Relaxed point defects in GeI2Cl (C2/m)

Each is one defect in a periodic cell, named by the atoms that it adds and removes. Nearby atoms may have rearranged, and its site needn't be the most stable one. Unless it was free, the lattice is the bulk crystal's, which may come from another functional.

As in place of one Ge atom (AsCl12Ge11I24, charge +1), relaxed in r2SCAN+rVV10:
48
Lattice="0 12.8277 0 8.3146 6.4138 7.8241 11.4701 6.4138 -6.5445" pbc="T T T"
As 11.674 19.308 -5.46
I 13.11 8.463 -4.813
I 9.46 10.741 -4.713
I 9.428 14.899 -4.72
Cl 9.728 6.622 -4.566
I 12.79 17.21 -4.649
Cl 12.721 12.998 -4.426
Cl 5.223 6.42 -1.697
I 5.235 10.756 -1.51
Cl 8.49 12.802 -1.536
I 5.285 14.897 -1.494
I 8.585 8.506 -1.291
I 8.557 17.191 -1.312
Cl 11.788 19.253 -1.344
Cl 15.083 12.851 -1.158
I 11.853 10.789 -1.098
I 11.899 14.961 -1.099
Ge 3.177 6.411 -1.037
I 15.31 21.338 -0.876
Ge 6.474 12.807 -0.769
I 15.158 17.179 -0.837
Ge 9.768 6.421 -0.559
Ge 13.067 12.858 -0.37
Ge 16.444 19.21 -0.116
Ge 3.274 6.428 1.407
Ge 6.733 12.794 1.66
Ge 10.024 19.228 1.874
I 4.625 8.413 2.143
Ge 13.323 12.848 2.061
I 4.253 4.227 2.256
Ge 16.595 19.226 2.323
I 7.875 10.674 2.376
I 7.964 14.859 2.37
Cl 4.726 12.82 2.469
I 11.257 8.464 2.575
I 11.207 17.135 2.582
Cl 8.018 6.418 2.708
I 14.496 10.752 2.79
Cl 11.316 12.903 2.849
I 14.616 14.872 2.787
Cl 14.558 19.214 3.016
Cl 6.993 12.719 5.685
Cl 10.17 19.129 5.82
I 6.958 8.529 5.971
I 10.339 10.759 5.977
I 10.325 14.92 6.045
I 6.79 17.168 6.032
Ge 8.118 6.386 6.416

As in place of one Ge atom (AsCl12Ge11I24, charge -1), relaxed in r2SCAN+rVV10:
48
Lattice="0 12.8277 0 8.3146 6.4138 7.8241 11.4701 6.4138 -6.5445" pbc="T T T"
I 9.704 14.716 -5.01
I 12.729 9.053 -4.82
I 9.143 10.64 -4.824
As 11.761 19.35 -4.75
Cl 9.518 6.657 -4.602
I 12.502 16.573 -4.575
Cl 13.015 12.726 -4.34
Cl 5.227 6.455 -1.865
I 5.371 10.761 -1.587
Cl 8.529 12.926 -1.582
I 5.287 14.925 -1.529
I 8.584 17.153 -1.324
Cl 11.74 19.316 -1.349
I 8.467 8.472 -1.233
I 11.949 14.804 -1.167
Ge 3.215 6.46 -1.061
I 11.716 10.684 -1.095
Cl 15.073 12.586 -1.121
I 15.057 17.212 -1.145
I 15.142 21.364 -0.951
Ge 6.514 12.858 -0.82
Ge 9.73 6.414 -0.558
Ge 13.04 12.688 -0.396
Ge 16.25 19.222 -0.227
Ge 3.531 6.41 1.367
Ge 6.69 12.853 1.619
Ge 9.986 19.246 1.878
I 4.851 4.376 1.999
Ge 13.266 12.745 2.028
I 4.753 8.46 2.12
Ge 16.473 19.233 2.213
Cl 4.641 12.951 2.283
I 7.799 10.75 2.439
I 7.969 14.882 2.368
I 11.184 8.504 2.586
I 11.202 17.174 2.605
Cl 8.004 6.434 2.708
I 14.484 14.846 2.656
I 14.444 10.68 2.843
Cl 11.24 12.798 2.78
Cl 14.458 19.461 2.995
Cl 6.823 12.846 5.589
I 10.321 10.824 5.981
I 7.222 8.451 6.054
I 10.341 14.962 6.053
I 7.124 17.258 6.159
Cl 10.393 19.188 6.239
Ge 8.393 6.431 7.111

As in place of one Ge atom (AsCl12Ge11I24, atomic moments summing to 0.7 μB), loosely relaxed in r2SCAN+rVV10:
48
Lattice="0 12.8277 0 8.3146 6.4138 7.8241 11.4701 6.4138 -6.5445" pbc="T T T"
As 11.664 19.364 -5.111
I 9.646 14.807 -4.899
I 12.98 8.77 -4.762
Cl 9.526 6.786 -4.659
I 9.317 10.69 -4.73
Cl 12.911 12.571 -4.369
I 12.603 16.946 -4.398
Cl 5.195 6.535 -1.81
I 5.397 10.766 -1.636
Cl 8.499 13.046 -1.578
I 5.173 14.891 -1.49
I 8.726 17.145 -1.41
Cl 11.732 19.533 -1.367
I 8.385 8.441 -1.183
Cl 15.048 12.444 -1.166
I 12.028 14.797 -1.221
Ge 3.19 6.478 -1.014
I 11.656 10.658 -1.01
I 15.076 17.228 -0.923
I 15.311 21.383 -0.921
Ge 6.486 12.874 -0.817
Ge 9.74 6.441 -0.56
Ge 13.04 12.65 -0.395
Ge 16.379 19.23 -0.168
Ge 3.453 6.373 1.413
Ge 6.693 12.822 1.619
Ge 9.994 19.207 1.875
I 4.808 4.361 2.026
Ge 13.288 12.767 2.033
I 4.521 8.465 2.269
Ge 16.584 19.236 2.267
I 7.883 10.745 2.359
Cl 4.668 12.831 2.362
I 7.928 14.88 2.36
I 14.547 14.851 2.635
I 11.214 17.125 2.555
Cl 7.986 6.344 2.665
I 11.155 8.459 2.654
Cl 11.284 12.876 2.832
I 14.469 10.709 2.856
Cl 14.566 19.419 3.016
Cl 6.934 12.703 5.631
I 7.112 8.53 5.917
I 10.342 10.818 6.018
Cl 10.257 19.148 5.98
I 6.957 17.225 6.089
I 10.264 14.964 6.156
Ge 8.244 6.445 6.757
